Relaxed structures from a DFT study of a free-standing (100) film of 6 cation layers cut from antipolar orthorhombic (Pbca) HfO2; indexed on a 10.0 × 5.2 × 5.0 Å cell, with 2 × (O replaced by NH) on each face per 26 Å² cell

They can include metastable forms, forms that only their symmetry keeps from distorting, and reference structures, such as a clean host or a free molecule. Many lattices were held, and may come from another functional. Learned potentials proposed many of the starting structures, and made any amorphous part.

A film (4 H, 12 Hf, 4 N and 20 O atoms), relaxed in r2SCAN+rVV10:
40
Lattice="5.0416 0 0 0 5.2154 0 0 0 30.4" pbc="T T F"
H 0.547 3.665 7
H 4.13 4.431 7.127
N 4.914 4.056 7.647
O 2.372 3.719 8.049
Hf 3.75 2.867 9.209
Hf 1.244 4.904 9.195
O 0.02 1.331 9.819
O 2.543 1.219 9.915
N 5.038 3.883 10.431
O 2.521 3.914 10.571
Hf 3.829 0.169 11.381
Hf 1.247 2.408 11.362
O 0.661 0.65 12.291
O 3.199 1.967 12.281
O 0.679 3.245 13.131
O 3.198 4.579 13.138
Hf 3.809 2.787 14.045
Hf 1.293 5.024 14.057
O 5.034 1.238 14.961
O 2.511 1.362 14.962
O 2.531 3.846 15.438
O 0.012 3.97 15.437
Hf 1.23 2.416 16.341
Hf 3.756 0.179 16.353
O 1.844 0.638 17.268
O 4.367 1.972 17.26
O 1.863 3.258 18.107
O 4.365 4.575 18.118
Hf 3.736 2.777 19.018
Hf 1.276 5.015 19.037
O 0.002 1.307 19.827
N 2.527 1.276 19.967
O 5.022 3.826 20.483
O 2.503 3.939 20.579
Hf 3.815 0.26 21.189
Hf 1.279 2.296 21.203
O 0.153 1.11 22.349
N 2.652 1.451 22.751
H 3.437 1.826 23.269
H 1.98 1.059 23.4

A film (4 H, 12 Hf, 4 N and 20 O atoms), relaxed in r2SCAN+rVV10:
40
Lattice="5.0416 0 0 0 5.2154 0 0 0 30.6" pbc="T T F"
H 2.097 1.585 6.997
H 3.236 0.515 7.374
N 2.565 1.164 7.8
O 4.947 3.882 8.09
Hf 3.838 2.607 9.165
Hf 1.144 5.05 9.252
N 0.031 1.316 10.028
O 2.428 3.67 10.148
O 2.505 1.01 10.385
O 5.007 3.876 10.693
Hf 1.29 2.376 11.519
Hf 3.88 0.167 11.6
O 3.168 1.991 12.503
O 0.6 0.706 12.553
O 3.086 4.53 13.249
O 0.62 3.276 13.291
Hf 3.803 2.777 14.239
Hf 1.271 5.013 14.262
O 5.021 1.24 15.176
O 2.504 1.35 15.163
O 2.528 3.845 15.625
O 0.002 3.972 15.64
Hf 1.224 2.414 16.541
Hf 3.746 0.18 16.563
O 1.837 0.64 17.474
O 4.362 1.971 17.47
O 1.858 3.261 18.306
O 4.359 4.575 18.326
Hf 3.727 2.777 19.224
Hf 1.267 5.014 19.243
O 5.035 1.307 20.035
N 2.518 1.276 20.174
O 5.012 3.826 20.691
O 2.492 3.94 20.784
Hf 3.805 0.26 21.395
Hf 1.27 2.296 21.41
O 0.142 1.111 22.556
N 2.641 1.449 22.957
H 3.424 1.823 23.479
H 1.965 1.058 23.603

A film (4 H, 12 Hf, 4 N and 20 O atoms), relaxed in r2SCAN+rVV10:
40
Lattice="5.0416 0 0 0 5.2154 0 0 0 30.8" pbc="T T F"
H 4.647 1.026 6.985
H 0.744 2.087 7.385
N 0.065 1.437 7.798
O 2.446 3.934 8.091
Hf 1.332 5.204 9.172
Hf 3.684 2.764 9.252
N 2.564 1.288 10.026
O 4.98 4.122 10.173
O 0.001 1.57 10.375
O 2.508 3.944 10.69
Hf 3.822 0.228 11.522
Hf 1.362 2.443 11.59
O 0.651 0.627 12.512
O 3.127 1.904 12.545
O 0.572 3.296 13.242
O 3.144 4.548 13.288
Hf 1.287 5.044 14.244
Hf 3.798 2.811 14.254
O 5.025 1.257 15.181
O 2.505 1.371 15.175
O 2.532 3.853 15.63
O 0.012 3.967 15.624
Hf 3.75 0.179 16.561
Hf 1.239 2.412 16.551
O 1.893 0.676 17.517
O 4.465 1.928 17.562
O 1.91 3.319 18.261
O 4.386 4.597 18.293
Hf 3.676 2.781 19.216
Hf 1.216 4.996 19.283
O 2.53 1.28 20.115
O 5.036 3.654 20.431
O 0.057 1.103 20.631
N 2.474 3.936 20.779
Hf 3.705 0.021 21.633
Hf 1.354 2.461 21.553
O 2.591 1.29 22.714
N 4.978 3.794 23.009
H 4.302 3.147 23.431
H 0.402 4.211 23.815
